Relaxed structures: Aem2 Ta3S2(010) on Pnma SrTa2O6(100)

1 cell of Ta3S2(010) on 1 of SrTa2O6(100), with [001] along [001]; the film is strained by +1.9% and −0.2% in the plane and −0.2% along its normal. The learned potential PET-MAD placed the film on the substrate, for up to three pairs of terminations. DFT then relaxed up to 6 Å on each side of the interface, with the rest of the substrate held and the rest of the film rigid, and the same atoms of each slab alone.

The interface (48 O, 16 S, 8 Sr and 40 Ta atoms), relaxed in r2SCAN+rVV10:
112
Lattice="5.6083 0 0 0 7.6219 0 0 0 51.84" pbc="T T F"
O 3.246 0.171 6.754
O 3.256 3.652 6.757
Sr 4.843 1.908 7.147
O 1.987 5.719 8.201
Ta 2.438 3.85 8.346
Ta 2.435 7.589 8.345
O 0.524 0.361 8.726
O 2.75 1.909 8.711
O 0.526 3.454 8.726
O 3.594 4.256 9.819
O 3.592 7.184 9.819
Ta 5.375 0.009 10.483
Ta 5.375 3.795 10.484
O 0.252 5.718 10.477
O 4.867 1.907 10.654
Sr 2.585 5.718 11.684
O 1.221 0.266 11.782
O 1.223 3.549 11.781
O 4.384 4.075 12.319
O 4.384 7.357 12.319
Sr 3.018 1.905 12.489
O 0.789 5.716 13.483
Ta 0.212 3.841 13.622
Ta 0.212 7.592 13.622
O 5.426 1.905 13.67
O 2.023 0.383 14.395
O 2.023 3.428 14.395
O 4.827 4.194 15.215
O 4.827 7.239 15.215
O 2.621 5.716 15.939
Ta 3.016 0.03 15.988
Ta 3.016 3.781 15.988
O 3.594 1.905 16.127
Sr 0.214 5.716 17.121
O 1.58 0.264 17.29
O 1.58 3.547 17.29
O 4.028 4.075 17.821
O 4.028 7.357 17.821
Sr 5.394 1.905 17.991
O 2.015 5.716 18.985
Ta 2.592 3.841 19.124
Ta 2.592 7.592 19.124
O 2.987 1.905 19.172
O 0.781 0.383 19.897
O 0.781 3.428 19.897
O 3.586 4.194 20.717
O 3.586 7.239 20.717
O 0.183 5.716 21.442
Ta 5.396 0.03 21.49
Ta 5.396 3.781 21.49
O 4.819 1.905 21.629
Sr 2.59 5.716 22.623
O 1.224 0.264 22.793
O 1.224 3.547 22.793
O 4.351 4.059 23.328
O 4.383 7.392 23.3
Sr 3.037 1.91 23.591
O 0.745 5.711 24.399
Ta 0.164 3.881 24.631
Ta 0.3 7.62 24.572
O 5.489 1.913 24.687
O 1.991 3.635 25.424
O 1.966 0.205 25.541
O 4.796 7.075 26.073
O 4.799 4.219 26.244
O 3.46 1.903 26.765
Ta 3.305 0.011 27.049
Ta 2.964 3.715 27.025
O 2.744 5.736 27.362
Sr 0.296 5.671 28.017
O 1.698 3.413 28.357
O 4.43 0.191 28.549
S 1.681 0.596 29.214
S 4.507 3.144 29.268
Ta 3.875 0.998 30.41
Ta 1.093 2.708 30.354
S 1.804 5.05 30.669
S 4.595 6.269 30.726
Ta 3.873 3.961 31.495
Ta 1.087 7.371 31.476
Ta 2.488 1.833 32.883
Ta 5.294 1.886 32.882
Ta 1.159 4.452 32.921
Ta 3.966 6.89 32.944
Ta 3.872 4.007 34.341
Ta 1.066 7.334 34.339
S 1.777 4.99 35.213
S 4.584 6.351 35.214
Ta 3.914 1.096 35.355
Ta 1.11 2.623 35.354
S 1.808 0.538 36.508
S 4.608 3.18 36.512
S 4.612 0.541 37.908
S 1.804 3.178 37.909
Ta 1.111 1.098 39.065
Ta 3.914 2.622 39.063
S 4.583 4.987 39.204
S 1.779 6.353 39.203
Ta 1.07 4.009 40.081
Ta 3.87 7.334 40.075
Ta 5.358 1.831 41.465
Ta 2.553 1.886 41.462
Ta 3.986 4.472 41.511
Ta 1.181 6.866 41.511
Ta 1.117 4.01 42.925
Ta 3.92 7.33 42.923
Ta 1.12 1.099 43.827
Ta 3.924 2.614 43.828
S 4.6 4.958 43.851
S 1.8 6.377 43.85
S 4.691 0.681 45.117
S 1.884 3.027 45.115

The strained slab of Aem2 Ta3S2(010) alone (16 S and 24 Ta atoms), relaxed in r2SCAN+rVV10:
40
Lattice="5.6083 0 0 0 7.6219 0 0 0 30.24" pbc="T T F"
S 1.885 0.684 7.164
S 4.689 3.025 7.164
Ta 3.95 1.086 8.453
Ta 1.146 2.622 8.452
S 1.819 4.98 8.479
S 4.623 6.351 8.479
Ta 3.928 3.968 9.367
Ta 1.123 7.362 9.366
Ta 2.529 1.823 10.847
Ta 5.333 1.885 10.847
Ta 1.217 4.446 10.817
Ta 4.021 6.884 10.817
Ta 3.901 4.002 12.253
Ta 1.094 7.329 12.251
S 1.805 4.984 13.125
S 4.612 6.345 13.126
Ta 3.943 1.091 13.267
Ta 1.138 2.617 13.267
S 1.836 0.533 14.42
S 4.636 3.175 14.424
S 4.64 0.535 15.82
S 1.833 3.173 15.821
Ta 1.139 1.092 16.977
Ta 3.942 2.616 16.975
S 4.611 4.982 17.117
S 1.807 6.347 17.115
Ta 1.098 4.003 17.993
Ta 3.899 7.328 17.987
Ta 5.386 1.825 19.377
Ta 2.582 1.881 19.374
Ta 4.015 4.467 19.423
Ta 1.209 6.86 19.423
Ta 1.146 4.004 20.837
Ta 3.948 7.325 20.835
Ta 1.148 1.094 21.739
Ta 3.953 2.608 21.741
S 4.629 4.952 21.763
S 1.828 6.371 21.762
S 4.72 0.676 23.03
S 1.913 3.022 23.027
